Relaxed structures: Pa-3 PdAs2(100) on C2/m AlWO4(20-1)

2 cells of PdAs2(100) on 2 of AlWO4(20-1), with [010] along [010]; the film is strained by +4.8% and −5.0% in the plane and +0.7% along its normal. The learned potential PET-MAD placed the film on the substrate, for up to three pairs of terminations. DFT then relaxed up to 6 Å on each side of the interface, with the rest of the substrate held and the rest of the film rigid, and the same atoms of each slab alone.

The interface (28 Al, 32 As, 112 O, 16 Pd and 28 W atoms), relaxed in r2SCAN+rVV10:
216
Lattice="5.7096 0 0 0 12.6005 0 0 0 48" pbc="T T F"
O 0.003 0.028 6.692
O 2.857 6.328 6.692
O -0.001 6.24 6.942
O 2.854 12.54 6.942
O 1.408 1.936 8.067
O 4.301 1.933 8.066
O 1.464 4.305 8.062
O 4.245 4.303 8.062
W 1.528 6.264 8.085
W 4.185 6.264 8.081
O 1.446 8.233 8.066
O 4.263 8.236 8.067
O 1.391 10.604 8.062
O 4.318 10.605 8.062
W 1.33 12.564 8.081
W 4.383 12.565 8.085
Al 0 3.148 8.268
Al 2.855 9.448 8.268
Al 2.855 3.077 8.428
Al 0 9.378 8.428
O 0 6.297 9.438
O 2.855 12.597 9.438
O 2.853 6.253 9.563
O 5.708 12.553 9.563
O 5.707 3.159 10.04
O 2.853 9.459 10.04
O 2.856 3.108 10.212
O 0.001 9.408 10.212
Al 2.854 0.025 11.364
Al 5.709 6.325 11.364
O 1.387 1.226 11.456
O 4.321 1.225 11.456
W 1.299 3.134 11.526
W 4.411 3.133 11.526
O 1.399 5.04 11.459
O 4.31 5.04 11.46
O 1.466 7.525 11.456
O 4.242 7.527 11.456
W 1.556 9.433 11.526
W 4.154 9.434 11.526
O 1.456 11.34 11.46
O 4.254 11.34 11.459
Al 2.854 6.242 11.569
Al 5.709 12.543 11.569
O 2.855 3.146 12.805
O 0 9.446 12.805
O 0 3.112 12.994
O 2.855 9.412 12.994
O 2.855 0.006 13.295
O 0 6.307 13.295
O 2.855 6.273 13.484
O 0 12.573 13.484
Al 2.855 3.166 14.678
Al 0 9.466 14.678
O 1.448 1.886 14.787
O 4.261 1.886 14.787
O 1.407 4.386 14.777
O 4.303 4.386 14.777
W 1.302 6.286 14.782
W 4.407 6.286 14.782
O 1.407 8.186 14.787
O 4.303 8.186 14.787
O 1.448 10.686 14.777
O 4.261 10.686 14.777
W 1.552 12.586 14.782
W 4.157 12.586 14.782
Al 0 3.106 14.886
Al 2.855 9.406 14.886
O 0 -0.001 16.081
O 2.855 6.3 16.081
O 0 6.266 16.269
O 2.855 12.566 16.269
O 2.855 3.16 16.57
O 0 9.46 16.57
O 0 3.126 16.759
O 2.855 9.426 16.759
Al 0 0.02 17.953
Al 2.855 6.32 17.953
O 1.448 1.239 18.052
O 4.261 1.239 18.052
W 1.552 3.14 18.057
W 4.157 3.14 18.057
O 1.448 5.04 18.062
O 4.261 5.04 18.062
O 1.407 7.54 18.052
O 4.303 7.54 18.052
W 1.302 9.44 18.057
W 4.407 9.44 18.057
O 1.407 11.34 18.062
O 4.303 11.34 18.062
Al 0 6.26 18.161
Al 2.855 12.56 18.161
O 0 3.153 19.356
O 2.855 9.453 19.356
O 2.855 3.119 19.544
O 0 9.419 19.544
O 0 0.014 19.846
O 2.855 6.314 19.846
O 0 6.28 20.034
O 2.855 12.58 20.034
Al 0 3.173 21.229
Al 2.855 9.473 21.229
O 1.407 1.893 21.337
O 4.303 1.893 21.337
O 1.448 4.393 21.328
O 4.261 4.393 21.328
W 1.552 6.293 21.332
W 4.157 6.293 21.332
O 1.448 8.194 21.337
O 4.261 8.194 21.337
O 1.407 10.693 21.328
O 4.303 10.693 21.328
W 1.302 12.593 21.332
W 4.407 12.593 21.332
Al 2.855 3.113 21.436
Al 0 9.413 21.436
O 2.855 0.006 22.631
O 0 6.307 22.631
O 2.855 6.273 22.82
O 0 12.573 22.82
O 0 3.167 23.121
O 2.855 9.467 23.121
O 2.855 3.133 23.309
O 0 9.433 23.309
Al 2.861 0.029 24.514
Al 5.707 6.334 24.526
O 1.411 1.247 24.619
O 4.307 1.247 24.607
W 1.301 3.147 24.597
W 4.408 3.146 24.594
O 1.405 5.045 24.642
O 4.304 5.044 24.629
O 1.449 7.545 24.622
O 4.259 7.547 24.608
W 1.561 9.447 24.603
W 4.146 9.447 24.601
O 1.453 11.35 24.649
O 4.264 11.349 24.637
Al 2.857 6.269 24.724
Al 0.002 12.568 24.746
O 2.862 3.156 25.92
O 5.701 9.459 25.894
O 5.701 3.097 26.081
O 2.862 9.406 26.117
O 2.889 0.044 26.425
O 5.686 6.338 26.435
O 0.001 0.02 26.642
O 2.872 6.297 26.615
Al 5.696 9.496 27.688
Al 2.854 3.202 27.758
W 1.611 0.01 27.931
Al 5.706 3.118 27.871
O 1.385 4.366 27.938
W 1.306 6.311 27.922
O 1.421 10.687 27.941
W 4.139 0.01 27.953
O 1.457 1.945 28.023
O 4.313 4.357 28.027
W 4.398 6.315 27.95
O 1.356 8.253 28.004
Al 2.839 9.426 27.978
O 4.277 10.669 28.026
O 4.259 1.953 28.077
O 4.33 8.258 28.077
O 2.844 6.307 29.172
O 0.05 12.591 29.26
O 2.875 12.576 29.449
O 0.04 6.23 29.458
As 2.009 3.462 30.784
As 2.048 9.718 30.75
As 0.34 0.369 31.061
As 0.41 6.674 31.216
Pd 5.476 2.677 31.614
Pd 2.623 5.769 31.605
Pd 5.507 8.984 31.636
Pd 2.567 12.048 31.599
As 3.189 1.913 32.212
As 3.237 8.214 32.209
As 4.791 11.274 32.225
As 4.816 4.958 32.276
As 0.406 1.807 33.912
As 2.05 4.971 33.876
As 0.415 8.107 33.944
As 2.034 11.283 33.861
Pd 2.66 2.601 34.588
Pd 5.489 5.746 34.584
Pd 2.663 8.91 34.576
Pd 5.481 12.058 34.557
As 3.243 0.23 35.272
As 4.899 3.364 35.291
As 3.246 6.536 35.276
As 4.894 9.678 35.288
As 0.407 0.263 36.892
As 2.015 3.413 36.893
As 0.407 6.563 36.892
As 2.015 9.714 36.893
Pd 5.495 2.62 37.596
Pd 2.637 5.772 37.599
Pd 5.495 8.921 37.596
Pd 2.637 12.072 37.599
As 3.246 1.847 38.281
As 4.884 4.995 38.28
As 3.246 8.147 38.281
As 4.884 11.296 38.28
As 0.359 1.959 40.041
As 2.068 5.109 40.038
As 0.359 8.26 40.041
As 2.068 11.409 40.038
Pd 2.678 2.692 40.53
Pd 5.457 5.84 40.527
Pd 2.678 8.992 40.53
Pd 5.457 12.14 40.527
As 3.306 0.451 41.332
As 4.829 3.601 41.33
As 3.306 6.751 41.332
As 4.829 9.901 41.33

The strained slab of Pa-3 PdAs2(100) alone (32 As and 16 Pd atoms), relaxed in r2SCAN+rVV10:
48
Lattice="5.7096 0 0 0 12.6005 0 0 0 24" pbc="T T F"
As 0.449 0.511 6.779
As 1.97 3.661 6.779
As 0.449 6.811 6.779
As 1.97 9.961 6.779
Pd 5.521 2.75 7.622
Pd 2.608 5.9 7.622
Pd 5.521 9.05 7.622
Pd 2.608 12.2 7.622
As 3.204 2.015 8.079
As 4.924 5.165 8.08
As 3.205 8.316 8.079
As 4.924 11.466 8.08
As 0.389 1.792 9.789
As 2.031 4.942 9.79
As 0.389 8.092 9.789
As 2.031 11.242 9.79
Pd 2.648 2.591 10.485
Pd 5.482 5.741 10.485
Pd 2.648 8.891 10.485
Pd 5.482 12.041 10.485
As 3.245 0.216 11.175
As 4.885 3.366 11.174
As 3.245 6.516 11.175
As 4.885 9.666 11.174
As 0.407 0.24 12.804
As 2.015 3.39 12.806
As 0.407 6.54 12.804
As 2.015 9.691 12.806
Pd 5.495 2.597 13.508
Pd 2.636 5.749 13.511
Pd 5.495 8.898 13.508
Pd 2.636 12.049 13.511
As 3.246 1.824 14.193
As 4.883 4.973 14.192
As 3.246 8.124 14.193
As 4.883 11.273 14.192
As 0.358 1.936 15.954
As 2.068 5.086 15.95
As 0.358 8.237 15.954
As 2.068 11.386 15.95
Pd 2.677 2.669 16.443
Pd 5.457 5.817 16.439
Pd 2.677 8.969 16.443
Pd 5.457 12.117 16.439
As 3.305 0.428 17.244
As 4.829 3.578 17.242
As 3.305 6.728 17.244
As 4.829 9.878 17.242
